Relaxed surfaces of ScHo3Li4Te8 (P-3m1)

Miller indices refer to the conventional cell with roughly a = 8.5 Å, c = 7.0 Å. A slab's termination, or an adsorbate's site, needn't be the most stable one. Unless it was free, the lattice is the bulk crystal's, which may come from another functional.

A (0001) slab (6 Ho, 8 Li, 2 Sc and 16 Te atoms), relaxed in r2SCAN+rVV10 with the first 12 atoms held:
32
Lattice="8.4625 0 0 -4.2313 7.3288 0 0 0 29.4388" pbc="T T F"
Te 0 2.387 12.959
Te 4.231 2.443 13.021
Te -2.164 6.135 12.959
Te 2.164 6.135 12.959
Li 0 0 14.719
Li 4.231 0 14.719
Li -2.116 3.664 14.719
Li 2.116 3.664 14.719
Te 0 4.886 16.418
Te 2.067 1.193 16.48
Te 6.395 1.193 16.48
Te 4.231 4.942 16.48
Li 2.127 3.621 8.144
Li 6.335 3.621 8.144
Te 0 4.877 9.342
Te 2.049 1.202 9.43
Te 6.414 1.202 9.43
Te 4.231 4.921 9.389
Sc 0 0.038 11.137
Ho 4.231 0.018 11.127
Ho 2.119 3.651 11.253
Ho 6.344 3.651 11.253
Sc 0 0.036 18.18
Ho 4.231 0.016 18.184
Ho 2.122 3.645 18.304
Ho 6.341 3.645 18.304
Te 0 2.357 19.994
Te -2.148 6.137 20.035
Te 2.148 6.137 20.035
Te 4.231 2.428 20.063
Li 0 0 21.274
Li 4.231 0.01 21.297

A (01-12) slab (12 Ho, 16 Li, 4 Sc and 32 Te atoms), relaxed in r2SCAN+rVV10 with the first 24 atoms held:
64
Lattice="8.4625 0 0 0 16.2646 0 0 0 28.0457" pbc="T T F"
Te 0 14.878 11.883
Te 4.231 14.855 11.963
Li 0 1.528 12.435
Li 4.231 1.528 12.435
Ho 0 9.66 12.435
Sc 4.231 9.66 12.435
Te 4.231 4.465 12.906
Te 0 4.442 12.986
Te 2.164 11.5 13.508
Te 6.298 11.5 13.508
Ho 2.116 6.358 14.023
Ho 6.347 6.358 14.023
Li 2.116 14.49 14.023
Li 6.347 14.49 14.023
Te 2.067 1.215 14.538
Te 6.395 1.215 14.538
Te 0 8.25 15.139
Te 4.231 8.274 15.059
Sc 0 3.055 15.611
Ho 4.231 3.055 15.611
Li 0 11.188 15.611
Li 4.231 11.188 15.611
Te 0 14.125 16.083
Te 4.231 14.101 16.163
Ho 2.022 3.86 7.838
Li 6.332 11.691 7.961
Te 6.399 14.439 8.143
Te 2.028 14.563 8.166
Te 4.221 5.388 8.514
Te 8.384 5.481 8.595
Ho 4.272 16.159 9.347
Sc 8.399 16.131 9.398
Li 4.22 7.916 9.497
Li 0.014 8 9.517
Te 8.439 11.026 9.681
Te 4.255 10.999 9.752
Te 2.047 1.907 10.005
Te 6.416 1.78 10.152
Li 6.294 4.585 10.227
Ho 2.113 12.93 10.705
Li 2.117 5.054 10.752
Ho 6.344 12.924 10.867
Te 6.296 7.829 11.376
Te 2.164 7.861 11.371
Te 2.065 4.886 16.67
Te 6.395 4.855 16.674
Ho 2.113 16.056 17.179
Li 6.348 7.662 17.294
Ho 6.345 16.05 17.341
Li 2.062 8.131 17.818
Te 2.185 10.935 17.893
Te 6.278 10.808 18.04
Te 0.024 1.716 18.294
Te 4.207 1.689 18.365
Li 4.245 4.715 18.528
Li 8.451 4.799 18.549
Sc 4.168 12.849 18.648
Ho 0.041 12.821 18.699
Te 4.153 7.235 19.451
Te 8.453 7.327 19.532
Te 6.259 14.417 19.88
Te 2.168 14.541 19.903
Li 2.101 1.024 20.085
Ho 6.253 8.855 20.208

A (01-11) slab (9 Ho, 12 Li, 3 Sc and 24 Te atoms), relaxed in r2SCAN+rVV10 with the first 16 atoms held:
48
Lattice="8.4625 0 0 -4.2313 10.1688 0 0 0 28.9554" pbc="T T F"
Te 0 0.099 12.751
Te 4.231 0.102 12.834
Ho 2.116 2.246 13.22
Ho 6.347 2.246 13.22
Li 0 7.33 13.22
Li 4.231 7.33 13.22
Te 0 4.39 13.606
Te 4.231 4.392 13.69
Te -2.067 7.69 15.316
Te 2.067 7.69 15.316
Li 2.116 4.689 15.76
Li 6.347 4.689 15.76
Sc 0 9.774 15.76
Ho 4.231 9.774 15.76
Te 2.164 1.688 16.205
Te 6.298 1.688 16.205
Te 4.231 5.424 7.672
Te 0 5.376 7.798
Ho -2.11 7.485 8.284
Ho 2.11 7.485 8.284
Li 0 2.27 8.412
Li 4.231 2.275 8.412
Te 0 9.641 8.364
Te 4.231 9.626 8.401
Te 2.078 2.806 10.231
Te 6.384 2.806 10.231
Li -2.117 10.006 10.542
Li 2.117 10.006 10.542
Sc 0 4.911 10.669
Ho 4.231 4.909 10.663
Te -2.065 6.981 11.185
Te 2.065 6.981 11.185
Te 0 4.972 17.778
Te 4.231 4.985 17.787
Ho -2.116 7.108 18.322
Ho 2.116 7.108 18.322
Li 0 2.031 18.436
Li 4.231 2.036 18.434
Te 0 9.264 18.692
Te 4.231 9.272 18.775
Li -2.089 9.854 20.52
Li 2.089 9.854 20.52
Te 2.181 2.451 20.597
Te 6.282 2.451 20.597
Sc 4.231 4.529 20.595
Ho 0 4.525 20.707
Te -2.192 6.515 21.27
Te 2.192 6.515 21.27

A (02-21) slab (12 Ho, 16 Li, 4 Sc and 32 Te atoms), relaxed in r2SCAN+rVV10 with the first 28 atoms held:
64
Lattice="8.4625 0 0 -4.2313 15.8898 0 0 0 28.3454" pbc="T T F"
Te 0 0.465 12.227
Te 4.231 0.494 12.306
Te -2.067 8.371 12.302
Te 2.067 8.371 12.302
Sc 0 6.255 12.547
Ho 4.231 6.255 12.547
Ho -2.116 14.2 12.547
Ho 2.116 14.2 12.547
Te 2.067 4.139 12.792
Te 6.395 4.139 12.792
Te 4.231 12.016 12.788
Te 0 12.045 12.867
Li 2.116 1.437 14.173
Li 6.347 1.437 14.173
Li 0 9.382 14.173
Li 4.231 9.382 14.173
Te 0 6.72 15.479
Te 4.231 6.749 15.557
Te -2.067 14.626 15.553
Te 2.067 14.626 15.553
Ho 2.116 4.565 15.798
Ho 6.347 4.565 15.798
Sc 0 12.51 15.798
Ho 4.231 12.51 15.798
Te 0 2.381 16.04
Te -2.067 10.394 16.043
Te 2.067 10.394 16.043
Te 4.231 2.41 16.118
Li 2.066 4.473 8.545
Li -0.029 12.522 8.471
Te 2.02 1.864 8.735
Te 6.421 1.992 8.847
Te -0.002 9.922 8.773
Te 4.228 9.999 8.856
Ho 4.268 0.06 9.42
Sc 8.399 0.051 9.442
Ho 2.151 7.988 9.424
Ho 6.308 7.988 9.398
Te 4.252 5.771 9.462
Te -2.188 13.822 9.494
Te 2.175 13.78 9.472
Te -0.023 5.824 9.6
Li -0.092 3.119 10.704
Li 4.517 3.16 10.726
Li -2.273 11.133 10.652
Li 2.244 11.104 10.683
Li -0.076 15.668 17.635
Li -2.002 7.631 17.69
Li 2.013 7.656 17.658
Li -3.904 15.581 17.651
Te 6.31 4.938 18.848
Te -0.02 12.985 18.758
Sc 4.172 2.827 18.876
Te 2.14 4.98 18.87
Ho -2.06 10.772 18.947
Ho 2.065 10.772 18.921
Te 4.257 12.942 18.873
Ho 0.036 2.824 18.955
Te 2.189 0.888 19.504
Te 0.002 8.749 19.514
Te 4.233 8.839 19.52
Te 6.251 1.019 19.628
Li 2.113 14.298 19.787
Li 4.249 6.258 19.977

A (0001) slab (9 Ho, 12 Li, 3 Sc and 24 Te atoms), relaxed in r2SCAN+rVV10 with the first 20 atoms held:
48
Lattice="8.4625 0 0 -4.2313 7.3288 0 0 0 36.4882" pbc="T T F"
Li 0 0 14.719
Li 4.231 0 14.719
Li -2.116 3.664 14.719
Li 2.116 3.664 14.719
Te 0 4.886 16.418
Te 2.067 1.193 16.48
Te 6.395 1.193 16.48
Te 4.231 4.942 16.48
Sc 0 0 18.244
Ho 4.231 0 18.244
Ho -2.116 3.664 18.244
Ho 2.116 3.664 18.244
Te 0 2.387 20.009
Te -2.164 6.135 20.009
Te 2.164 6.135 20.009
Te 4.231 2.443 20.07
Li 0 0 21.769
Li 4.231 0 21.769
Li -2.116 3.664 21.769
Li 2.116 3.664 21.769
Li 2.127 3.641 8.147
Li 6.335 3.641 8.147
Te 2.047 1.219 9.408
Te 6.416 1.219 9.408
Te 0 4.868 9.358
Te 4.231 4.911 9.408
Sc 0 0.046 11.118
Ho 4.231 0.032 11.099
Ho 2.116 3.635 11.27
Ho 6.347 3.635 11.27
Te -2.16 6.161 12.908
Te 2.16 6.161 12.908
Te 0 2.372 13.004
Te 4.231 2.421 13.057
Te 2.064 1.218 23.485
Te 6.399 1.218 23.485
Te 0 4.865 23.506
Te 4.231 4.931 23.58
Ho 4.231 0.034 25.21
Sc 0 0.053 25.212
Ho 2.119 3.634 25.372
Ho 6.344 3.634 25.372
Te 0 2.349 27.062
Te 4.231 2.418 27.126
Te -2.145 6.15 27.064
Te 2.145 6.15 27.064
Li 0 7.325 28.337
Li 4.231 7.313 28.319
